Relaxed structures from a DFT study of Y on Al's site at the intrinsic stacking fault on (111) in AlN (F-43m)

They can include metastable forms, forms that only their symmetry keeps from distorting, and reference structures, such as a clean host or a free molecule. Many lattices were held, and may come from another functional. Learned potentials proposed many of the starting structures, and made any amorphous part.

A periodic cell with the fault and a point defect at one site (131 Al, 132 N and 1 Y atoms), relaxed in r2SCAN:
264
Lattice="9.2651 -5.3492 0 0 10.6984 0 0 0 27.6933" pbc="T T T"
Al 4.633 -2.676 0.012
Al 7.72 -2.675 0.012
Al 0.001 0 0.009
Al 3.088 -0.001 0.009
Al 6.176 0 0.009
Al 1.544 2.674 0.009
Al 4.633 2.674 0.009
Al 7.722 2.674 0.012
Al 0 5.349 0.012
Al 3.089 5.347 0.009
Al 6.178 5.349 0.012
Al 1.544 8.022 0.012
N 7.72 -2.674 1.904
N 0.003 0.001 1.898
N 3.088 0 1.9
N 6.174 0.001 1.898
N 9.264 0 1.904
N 1.544 2.674 1.9
N 4.632 2.674 1.9
N 7.722 2.675 1.904
N 3.089 5.345 1.898
N 6.178 5.349 1.904
N 1.544 8.022 1.904
N 4.633 8.022 1.904
Al 6.177 -3.567 2.533
Al 1.545 -0.892 2.525
Al 4.632 -0.892 2.525
Al 7.716 -0.889 2.524
Al 0.001 1.783 2.525
Al 3.088 1.782 2.525
Al 6.176 1.783 2.525
Al 1.545 4.457 2.525
Al 4.633 4.457 2.525
Al 7.726 4.46 2.524
Al 0 7.132 2.533
Al 3.089 7.126 2.524
N 6.177 -3.567 4.429
N 1.548 -0.892 4.417
N 4.629 -0.892 4.417
N 7.708 -0.884 4.413
N 0.002 1.785 4.417
N 3.088 1.783 4.417
N 6.175 1.785 4.417
N 1.543 4.454 4.417
N 4.634 4.454 4.417
N 7.734 4.465 4.413
N 0 7.132 4.429
N 3.089 7.117 4.413
Al 9.251 -1.775 5.025
Al 1.546 0.892 5.043
Al 4.631 0.892 5.043
Al 3.089 3.564 5.043
Al 6.191 3.574 5.026
Al 3.088 8.898 5.026
Al 7.727 -4.454 5.05
Al 6.17 -1.781 5.05
Al 7.715 0.895 5.051
Al 1.544 6.233 5.05
Al 4.633 6.233 5.051
Al 0.007 8.918 5.05
N 7.734 -4.447 6.946
N 6.16 -1.778 6.946
N 9.227 -1.762 6.902
N 1.552 0.896 6.941
N 4.625 0.896 6.941
N 7.708 0.903 6.946
N 3.089 3.557 6.941
N 6.215 3.588 6.903
N 1.541 6.223 6.946
N 4.636 6.223 6.946
N 0.016 8.921 6.946
N 3.088 8.871 6.903
Al 3.089 -0.056 7.523
Al 1.496 2.702 7.522
Al 4.681 2.702 7.523
Al 7.707 -2.662 7.568
Al 0.011 0.006 7.574
Al 6.166 0.006 7.574
Al 9.247 0.005 7.568
Al 7.735 2.687 7.569
Al 3.088 5.337 7.574
Al 6.195 5.354 7.568
Al 1.549 8.005 7.568
Al 4.628 8.005 7.568
N 3.089 -0.243 9.379
N 1.334 2.796 9.378
N 4.843 2.796 9.379
N 7.673 -2.654 9.466
N 0.016 0.009 9.475
N 6.161 0.009 9.475
N 9.223 0.031 9.466
N 7.768 2.695 9.466
N 3.089 5.331 9.475
N 6.218 5.38 9.466
N 1.538 7.972 9.466
N 4.639 7.972 9.466
Al 6.177 -3.566 10.104
Al 9.198 -3.547 10.087
Al 4.649 -0.959 10.087
Al 7.706 -0.883 10.1
Y 3.089 1.783 10.121
Al 6.243 1.802 10.087
Al 1.494 4.506 10.087
Al 4.683 4.505 10.087
Al 7.736 4.466 10.101
Al 0 7.132 10.104
Al 3.088 7.115 10.1
Al 1.528 9.739 10.087
N 6.177 -3.566 12
N 1.543 -0.888 11.994
N 4.634 -0.888 11.994
N 7.723 -0.893 11.999
N 0.003 1.78 11.994
N 6.174 1.78 11.994
N 1.549 4.457 11.994
N 4.629 4.457 11.994
N 7.719 4.457 11.999
N 0 7.132 12.001
N 3.089 7.134 11.999
N 3.089 1.783 12.296
Al 3.089 -1.78 12.629
Al 6.18 -1.785 12.63
Al 7.724 0.89 12.63
Al 0.004 3.564 12.629
Al 6.174 3.564 12.629
Al 9.263 3.564 12.63
Al 1.544 6.244 12.63
Al 4.633 6.244 12.63
Al 7.719 6.239 12.63
Al 1.516 0.875 12.702
Al 4.661 0.875 12.702
Al 3.089 3.599 12.702
N 3.088 -1.781 14.516
N 6.178 -1.786 14.514
N 7.724 0.891 14.514
N 0.002 3.565 14.516
N 6.175 3.565 14.516
N 9.264 3.564 14.514
N 1.543 6.243 14.514
N 4.634 6.243 14.514
N 7.718 6.24 14.514
N 1.516 0.875 14.569
N 4.661 0.875 14.57
N 3.089 3.598 14.57
Al 6.177 -3.566 15.132
Al 7.721 -0.892 15.133
Al 3.089 1.783 15.115
Al 7.721 4.458 15.133
Al 0 7.132 15.133
Al 3.088 7.132 15.133
Al 9.253 -3.564 15.153
Al 4.637 -0.903 15.153
Al 6.189 1.785 15.153
Al 1.536 4.467 15.153
Al 4.641 4.467 15.153
Al 1.54 9.795 15.153
N 6.177 -3.566 17.016
N 9.258 -3.562 17.031
N 4.632 -0.9 17.03
N 7.719 -0.89 17.017
N 3.088 1.783 17.012
N 6.184 1.787 17.03
N 1.537 4.461 17.03
N 4.64 4.461 17.031
N 7.723 4.459 17.017
N 0 7.132 17.017
N 3.089 7.13 17.017
N 1.545 9.799 17.031
Al 6.178 -1.785 17.639
Al 9.261 -1.781 17.643
Al 1.546 0.892 17.63
Al 4.631 0.892 17.63
Al 7.724 0.891 17.639
Al 3.088 3.564 17.63
Al 6.181 3.568 17.643
Al 9.264 3.564 17.639
Al 1.543 6.243 17.639
Al 4.634 6.243 17.64
Al 7.718 6.24 17.639
Al 3.089 8.91 17.643
N 6.178 -1.784 19.531
N 9.263 -1.782 19.533
N 1.544 0.891 19.526
N 4.632 0.891 19.526
N 7.723 0.891 19.53
N 3.088 3.566 19.526
N 6.178 3.567 19.533
N 9.264 3.565 19.531
N 1.544 6.242 19.531
N 4.633 6.242 19.531
N 7.719 6.24 19.53
N 3.089 8.913 19.533
Al 4.633 -2.675 20.158
Al 7.721 -2.675 20.158
Al 0 0 20.153
Al 3.088 0 20.152
Al 6.176 0 20.153
Al 1.545 2.674 20.152
Al 4.632 2.674 20.152
Al 7.721 2.674 20.157
Al 0.001 5.35 20.158
Al 3.089 5.348 20.153
Al 6.176 5.349 20.158
Al 1.544 8.024 20.158
N 4.633 -2.675 22.049
N 7.721 -2.675 22.049
N 0 0 22.046
N 3.088 0 22.045
N 6.176 0 22.046
N 1.544 2.674 22.045
N 4.632 2.674 22.045
N 7.721 2.674 22.049
N 0 5.35 22.049
N 3.088 5.348 22.046
N 6.177 5.349 22.049
N 1.544 8.023 22.049
Al 6.177 -3.566 22.674
Al 1.544 -0.891 22.672
Al 4.632 -0.891 22.672
Al 7.72 -0.891 22.673
Al 0 1.783 22.672
Al 3.088 1.783 22.67
Al 6.176 1.783 22.672
Al 1.544 4.457 22.672
Al 4.633 4.457 22.672
Al 7.721 4.458 22.673
Al 0 7.132 22.674
Al 3.089 7.131 22.673
N 6.177 -3.566 24.565
N 1.545 -0.892 24.564
N 4.632 -0.892 24.564
N 7.72 -0.891 24.565
N 0 1.783 24.564
N 3.088 1.783 24.562
N 6.176 1.783 24.564
N 1.544 4.457 24.564
N 4.633 4.457 24.564
N 7.721 4.458 24.565
N 0 7.132 24.565
N 3.089 7.131 24.565
Al 7.721 -4.458 25.189
Al 3.088 -1.784 25.189
Al 6.176 -1.783 25.189
Al 1.544 0.891 25.187
Al 4.632 0.892 25.188
Al 7.721 0.892 25.189
Al 0 3.566 25.189
Al 3.088 3.565 25.188
Al 6.177 3.566 25.189
Al 1.544 6.24 25.189
Al 4.633 6.24 25.189
Al 0 8.915 25.189
N 7.721 -4.458 27.08
N 6.176 -1.783 27.08
N 1.545 0.891 27.078
N 4.632 0.891 27.078
N 7.721 0.892 27.08
N -0.001 3.566 27.081
N 3.088 3.565 27.078
N 6.178 3.566 27.081
N 1.544 6.24 27.08
N 4.633 6.24 27.08
N 0.001 8.915 27.08
N 3.089 8.914 27.081

A periodic cell with the fault and a point defect at one site (131 Al, 132 N and 1 Y atoms), relaxed in r2SCAN:
264
Lattice="9.2651 -5.3492 0 0 10.6984 0 0 0 27.6933" pbc="T T T"
Al 7.707 -2.662 0.005
Al 0.011 0.006 0.011
Al 6.166 0.006 0.011
Al 9.247 0.006 0.005
Al 7.735 2.688 0.005
Al 3.089 5.337 0.011
Al 6.195 5.355 0.005
Al 1.549 8.005 0.005
Al 4.628 8.005 0.005
N 3.089 -0.248 1.813
N 1.33 2.798 1.813
N 4.847 2.798 1.813
N 7.673 -2.654 1.902
N 0.017 0.009 1.911
N 6.16 0.009 1.911
N 9.223 0.031 1.902
N 7.769 2.695 1.902
N 3.089 5.33 1.911
N 6.219 5.38 1.902
N 1.538 7.971 1.902
N 4.639 7.972 1.902
Al 6.177 -3.567 2.542
Al 9.198 -3.547 2.524
Al 4.65 -0.96 2.525
Al 7.706 -0.883 2.536
Y 3.089 1.783 2.542
Al 6.244 1.802 2.524
Al 1.494 4.506 2.524
Al 4.683 4.506 2.524
Al 7.736 4.466 2.536
Al 0 7.132 2.542
Al 3.089 7.114 2.536
Al 1.528 9.739 2.524
N 6.177 -3.567 4.44
N 1.542 -0.888 4.432
N 4.636 -0.888 4.432
N 7.724 -0.894 4.434
N 0.003 1.778 4.432
N 6.175 1.778 4.432
N 1.55 4.458 4.432
N 4.628 4.458 4.432
N 7.718 4.456 4.435
N 0 7.132 4.44
N 3.089 7.135 4.434
N 3.089 1.783 4.711
Al 3.089 -1.779 5.063
Al 6.182 -1.784 5.067
Al 1.521 0.878 5.139
Al 4.657 0.878 5.139
Al 7.724 0.887 5.067
Al 0.005 3.563 5.063
Al 3.089 3.593 5.139
Al 6.173 3.563 5.063
Al 9.261 3.566 5.067
Al 1.547 6.244 5.067
Al 4.631 6.244 5.067
Al 7.719 6.237 5.067
N 3.089 -1.777 6.96
N 6.183 -1.784 6.962
N 1.522 0.878 7.02
N 4.656 0.878 7.02
N 7.725 0.886 6.962
N 0.006 3.562 6.96
N 3.089 3.592 7.02
N 6.171 3.562 6.96
N 9.26 3.565 6.962
N 1.547 6.246 6.962
N 4.631 6.246 6.962
N 7.717 6.235 6.962
Al 4.635 -2.669 7.588
Al 7.726 -2.679 7.588
Al 3.089 0 7.612
Al 6.194 -0.01 7.615
Al 1.545 2.674 7.612
Al 4.633 2.674 7.612
Al 7.717 2.67 7.588
Al 0.006 5.347 7.588
Al 6.171 5.347 7.588
Al 9.249 5.339 7.615
Al 3.089 5.368 7.615
Al 1.543 8.029 7.588
N 4.634 -2.671 9.483
N 7.724 -2.678 9.483
N 3.089 -0.002 9.502
N 6.187 -0.006 9.502
N 1.543 2.675 9.502
N 4.634 2.675 9.502
N 7.718 2.672 9.483
N 0.004 5.348 9.483
N 6.173 5.347 9.483
N 9.256 5.343 9.502
N 3.089 5.36 9.502
N 1.544 8.027 9.483
Al 6.177 -3.567 10.108
Al 9.264 -3.569 10.119
Al 4.636 -0.892 10.119
Al 7.729 -0.897 10.117
Al 3.089 1.783 10.124
Al 6.178 1.78 10.119
Al 1.546 4.46 10.119
Al 4.631 4.46 10.119
Al 7.713 4.453 10.117
Al 0 7.132 10.108
Al 3.089 7.141 10.117
Al 1.542 9.807 10.119
N 6.177 -3.567 12.001
N 4.634 -0.892 12.01
N 7.725 -0.894 12.008
N -0.001 1.782 12.01
N 3.089 1.783 12.013
N 6.178 1.782 12.01
N 1.545 4.459 12.01
N 4.632 4.458 12.01
N 7.717 4.455 12.008
N 0 7.132 12.001
N 3.089 7.136 12.008
N 1.543 9.806 12.01
Al 3.089 -1.781 12.634
Al 6.179 -1.784 12.631
Al 1.543 0.891 12.634
Al 4.634 0.891 12.634
Al 7.723 0.89 12.631
Al 0.002 3.565 12.634
Al 3.088 3.567 12.634
Al 6.175 3.565 12.634
Al 9.264 3.565 12.631
Al 1.545 6.242 12.631
Al 4.633 6.242 12.631
Al 7.719 6.239 12.631
N 3.089 -1.783 14.514
N 6.178 -1.784 14.512
N 1.544 0.891 14.515
N 4.633 0.891 14.515
N 7.722 0.891 14.512
N 0.001 3.565 14.515
N 3.088 3.567 14.515
N 6.176 3.565 14.514
N 1.544 6.241 14.512
N 4.633 6.241 14.512
N 7.72 6.24 14.512
N -0.001 8.914 14.512
Al 6.177 -3.566 15.128
Al 4.633 -0.892 15.128
Al 7.721 -0.892 15.128
Al -0.001 1.782 15.128
Al 3.089 1.783 15.128
Al 6.178 1.782 15.128
Al 1.544 4.458 15.128
Al 4.633 4.458 15.128
Al 7.721 4.457 15.128
Al 0 7.132 15.128
Al 3.088 7.132 15.128
Al 1.544 9.806 15.128
N 6.177 -3.566 17.01
N 1.544 -0.892 17.01
N 4.633 -0.892 17.01
N 7.721 -0.892 17.01
N -0.001 1.783 17.01
N 3.088 1.783 17.009
N 6.177 1.783 17.01
N 1.544 4.458 17.01
N 4.633 4.458 17.01
N 7.721 4.457 17.01
N 0 7.132 17.01
N 3.088 7.132 17.01
Al 7.721 -4.458 17.625
Al 3.088 -1.784 17.625
Al 6.177 -1.784 17.625
Al 1.544 0.891 17.623
Al 4.632 0.891 17.623
Al 7.721 0.891 17.625
Al 0 3.566 17.625
Al 3.088 3.566 17.623
Al 6.177 3.566 17.625
Al 1.544 6.241 17.625
Al 4.633 6.241 17.625
Al 0 8.915 17.625
N 7.721 -4.458 19.516
N 3.088 -1.784 19.516
N 6.177 -1.783 19.516
N 1.544 0.892 19.513
N 4.632 0.892 19.513
N 7.721 0.892 19.515
N -0.001 3.566 19.516
N 3.088 3.566 19.513
N 6.177 3.566 19.516
N 1.544 6.24 19.516
N 4.633 6.241 19.515
N 0 8.915 19.516
Al 4.633 -2.675 20.141
Al 7.72 -2.675 20.141
Al 0.001 0 20.137
Al 3.088 0 20.138
Al 6.175 0 20.137
Al 1.544 2.674 20.138
Al 4.632 2.674 20.138
Al 7.721 2.674 20.141
Al 0 5.35 20.141
Al 3.088 5.348 20.137
Al 6.177 5.35 20.141
Al 1.544 8.023 20.141
N 7.72 -2.674 22.033
N 0.003 0.001 22.027
N 3.088 0 22.029
N 6.174 0.002 22.027
N 9.264 0.001 22.033
N 1.544 2.674 22.029
N 4.632 2.674 22.029
N 7.722 2.675 22.033
N 3.088 5.346 22.027
N 6.178 5.35 22.033
N 1.544 8.022 22.033
N 4.633 8.022 22.033
Al 6.177 -3.566 22.662
Al 1.545 -0.891 22.653
Al 4.632 -0.891 22.654
Al 7.716 -0.889 22.652
Al 0.001 1.783 22.653
Al 3.088 1.783 22.653
Al 6.176 1.783 22.653
Al 1.545 4.457 22.653
Al 4.632 4.457 22.653
Al 7.726 4.46 22.653
Al 0 7.132 22.662
Al 3.088 7.126 22.653
N 1.548 -0.891 24.545
N 4.629 -0.891 24.545
N 7.707 -0.884 24.541
N 0.002 1.786 24.545
N 3.088 1.783 24.545
N 6.175 1.786 24.545
N 1.543 4.454 24.545
N 4.634 4.454 24.545
N 7.734 4.465 24.541
N 3.089 7.117 24.541
N 6.177 -3.566 24.558
N 0 7.132 24.558
Al 7.727 -4.454 25.179
Al 6.17 -1.78 25.179
Al 9.25 -1.775 25.154
Al 1.546 0.892 25.171
Al 4.631 0.892 25.171
Al 7.715 0.896 25.179
Al 3.088 3.564 25.171
Al 6.191 3.574 25.154
Al 1.544 6.233 25.179
Al 4.633 6.233 25.179
Al 0.007 8.918 25.179
Al 3.088 8.898 25.154
N 9.226 -1.761 27.031
N 6.216 3.588 27.031
N 3.089 8.87 27.031
N 7.735 -4.446 27.075
N 6.16 -1.778 27.075
N 1.552 0.896 27.07
N 4.625 0.896 27.07
N 7.708 0.903 27.075
N 3.088 3.557 27.07
N 1.541 6.223 27.075
N 4.636 6.223 27.075
N 0.017 8.921 27.075
Al 3.089 -0.058 27.651
Al 1.495 2.703 27.65
Al 4.682 2.703 27.65

A periodic cell with the fault and a point defect at one site (131 Al, 132 N and 1 Y atoms), relaxed in r2SCAN:
264
Lattice="9.2651 -5.3492 0 0 10.6984 0 0 0 27.6933" pbc="T T T"
Al 4.618 -2.666 0.014
Al 7.671 -2.625 0.003
Y 0 0.001 0.02
Al 3.156 0.019 0.003
Al 6.177 0.001 0.02
Al 7.705 2.607 0.003
Al 1.595 2.723 0.003
Al 4.648 2.684 0.014
Al 0 5.332 0.014
Al 3.088 5.35 0.02
Al 6.11 5.368 0.003
Al 1.561 7.957 0.003
N 4.636 -2.676 1.913
N 7.727 -2.674 1.911
N 3.087 -0.005 1.911
N 6.177 0 1.918
N 1.54 2.675 1.911
N 4.63 2.673 1.913
N 7.719 2.679 1.911
N 3.089 5.349 1.918
N 6.179 5.344 1.911
N 0 5.352 1.913
N 1.548 8.028 1.911
N 0.001 0 2.189
Al 6.181 -3.569 2.541
Al 4.636 -0.895 2.546
Al 7.723 -0.887 2.546
Al 3.085 1.781 2.541
Al 6.173 1.783 2.546
Al 1.543 4.462 2.546
Al 4.63 4.454 2.546
Al 0.001 7.137 2.541
Al 3.094 7.132 2.546
Al 1.568 -0.905 2.617
Al 0.001 1.81 2.617
Al 7.698 4.444 2.617
N 6.183 -3.569 4.437
N 4.637 -0.896 4.441
N 7.724 -0.886 4.44
N 3.084 1.78 4.437
N 6.171 1.782 4.44
N 1.543 4.463 4.44
N 4.629 4.453 4.441
N 0.001 7.138 4.437
N 3.095 7.131 4.44
N 1.568 -0.905 4.497
N 0.001 1.809 4.497
N 7.699 4.444 4.497
Al 7.722 -4.458 5.088
Al 3.106 -1.793 5.091
Al 6.183 -1.785 5.066
Al 1.545 0.891 5.088
Al 4.629 0.887 5.066
Al 7.72 0.897 5.066
Al 0.001 3.586 5.091
Al 3.083 3.564 5.066
Al 6.16 3.556 5.091
Al 1.546 6.247 5.066
Al 4.638 6.237 5.066
Al 0.001 8.915 5.088
N 7.72 -4.457 6.978
N 3.099 -1.789 6.978
N 6.181 -1.784 6.96
N 1.546 0.892 6.978
N 4.63 0.889 6.96
N 7.721 0.895 6.96
N 0.001 3.577 6.978
N 3.085 3.565 6.96
N 6.168 3.56 6.978
N 1.546 6.245 6.96
N 4.636 6.238 6.96
N 0.001 8.914 6.978
Al 4.641 -2.679 7.594
Al 7.724 -2.672 7.596
Al 0.001 0 7.6
Al 3.09 -0.003 7.596
Al 6.178 0 7.585
Al 1.543 2.677 7.596
Al 4.625 2.67 7.594
Al 7.719 2.675 7.596
Al 3.089 5.349 7.585
Al 6.176 5.346 7.596
Al 0.001 5.358 7.594
Al 1.548 8.024 7.596
N 4.637 -2.677 9.486
N 7.722 -2.673 9.487
N 0.001 0 9.491
N 3.09 -0.001 9.487
N 6.177 0 9.479
N 1.545 2.676 9.487
N 4.629 2.672 9.485
N 7.72 2.674 9.487
N 3.089 5.349 9.479
N 6.177 5.348 9.487
N 0.001 5.354 9.485
N 1.546 8.024 9.487
Al 6.18 -3.567 10.113
Al 1.546 -0.892 10.113
Al 4.635 -0.893 10.109
Al 7.722 -0.89 10.109
Al 0.001 1.784 10.113
Al 3.087 1.782 10.113
Al 6.176 1.782 10.109
Al 1.545 4.46 10.109
Al 4.632 4.456 10.109
Al 7.721 4.457 10.113
Al 0.001 7.135 10.113
Al 3.091 7.131 10.109
N 6.178 -3.566 12.003
N 1.545 -0.892 12.004
N 4.634 -0.892 12.001
N 7.721 -0.891 12.001
N 0.001 1.784 12.004
N 3.088 1.783 12.003
N 6.177 1.783 12.001
N 1.545 4.459 12.001
N 4.632 4.457 12.001
N 7.721 4.458 12.004
N 0.001 7.133 12.003
N 3.09 7.132 12.001
Al 7.722 -4.458 12.628
Al 3.09 -1.784 12.627
Al 6.178 -1.783 12.627
Al 1.545 0.892 12.628
Al 4.633 0.891 12.627
Al 7.721 0.892 12.627
Al 0.001 3.567 12.627
Al 3.088 3.566 12.627
Al 6.176 3.566 12.627
Al 1.545 6.241 12.627
Al 4.633 6.24 12.627
Al 0.001 8.915 12.628
N 7.721 -4.457 14.509
N 3.09 -1.783 14.508
N 6.177 -1.783 14.508
N 1.545 0.892 14.509
N 4.633 0.891 14.508
N 7.721 0.892 14.508
N 0.001 3.567 14.508
N 3.089 3.566 14.508
N 6.177 3.566 14.508
N 1.545 6.241 14.508
N 4.633 6.241 14.508
N 0.001 8.915 14.509
Al 6.177 -3.566 15.124
Al 1.545 -0.892 15.123
Al 4.633 -0.891 15.124
Al 7.721 -0.891 15.124
Al 0.001 1.783 15.123
Al 3.089 1.783 15.124
Al 6.177 1.783 15.124
Al 1.545 4.458 15.124
Al 4.633 4.458 15.124
Al 7.721 4.458 15.123
Al 0.001 7.132 15.124
Al 3.089 7.132 15.124
N 6.177 -3.566 17.006
N 1.544 -0.891 17.004
N 4.633 -0.891 17.005
N 7.721 -0.891 17.005
N 0 1.783 17.004
N 3.089 1.784 17.006
N 6.177 1.783 17.005
N 1.545 4.458 17.005
N 4.633 4.458 17.005
N 7.722 4.458 17.004
N 0 7.132 17.006
N 3.089 7.132 17.005
Al 7.721 -4.458 17.619
Al 3.088 -1.783 17.618
Al 6.177 -1.783 17.621
Al 1.545 0.892 17.619
Al 4.633 0.892 17.621
Al 7.721 0.891 17.621
Al 0 3.565 17.618
Al 3.089 3.567 17.621
Al 6.178 3.567 17.618
Al 1.545 6.24 17.621
Al 4.633 6.241 17.621
Al 0 8.916 17.619
N 7.721 -4.457 19.509
N 3.086 -1.781 19.507
N 6.176 -1.782 19.513
N 1.544 0.892 19.509
N 4.634 0.892 19.513
N 7.721 0.891 19.513
N 0 3.563 19.507
N 3.09 3.567 19.513
N 6.18 3.568 19.507
N 1.545 6.24 19.513
N 4.632 6.241 19.513
N 0 8.916 19.509
Al 4.628 -2.672 20.133
Al 7.722 -2.675 20.134
Al 0 0 20.133
Al 3.088 0 20.134
Al 6.177 0 20.141
Al 1.544 2.674 20.134
Al 4.638 2.678 20.133
Al 7.722 2.675 20.134
Al 0 5.344 20.133
Al 3.089 5.349 20.141
Al 6.178 5.349 20.134
Al 1.544 8.025 20.134
N 4.62 -2.667 22.021
N 7.72 -2.677 22.025
N 0 0 22.024
N 3.087 0.003 22.025
N 6.177 0 22.036
N 1.546 2.672 22.025
N 4.646 2.682 22.021
N 7.725 2.675 22.025
N 0 5.334 22.021
N 3.089 5.349 22.036
N 6.179 5.352 22.025
N 1.541 8.024 22.025
Al 6.162 -3.558 22.635
Al 1.543 -0.89 22.65
Al 0 1.782 22.65
Al 3.103 1.792 22.635
Al 7.723 4.459 22.65
Al 0 7.116 22.635
Al 4.627 -0.887 22.658
Al 7.721 -0.898 22.658
Al 6.184 1.786 22.658
Al 1.545 4.451 22.658
Al 4.639 4.462 22.658
Al 3.082 7.135 22.658
N 6.138 -3.543 24.511
N 1.536 -0.886 24.549
N 0 1.774 24.549
N 3.128 1.806 24.511
N 7.729 4.462 24.549
N 0 7.088 24.511
N 4.62 -0.88 24.554
N 7.718 -0.908 24.554
N 6.193 1.789 24.554
N 1.548 4.441 24.554
N 4.646 4.469 24.554
N 3.072 7.138 24.554
Al 7.672 -4.429 25.129
Al 1.594 0.92 25.13
Al 0 8.859 25.13
Al 3.078 -1.777 25.183
Al 6.159 -1.777 25.178
Al 4.647 0.905 25.178
Al 7.725 0.873 25.178
Al 0 3.554 25.183
Al 3.107 3.572 25.178
Al 6.188 3.572 25.183
Al 1.54 6.223 25.178
Al 4.619 6.254 25.178
N 7.506 -4.333 26.985
N 1.759 1.015 26.985
N 0.001 8.668 26.986
N 3.072 -1.773 27.083
N 6.135 -1.751 27.075
N 7.715 0.84 27.075
N 4.681 0.912 27.075
N 0.001 3.547 27.083
N 3.131 3.598 27.075
N 6.194 3.576 27.083
N 1.551 6.189 27.074
N 4.585 6.261 27.075
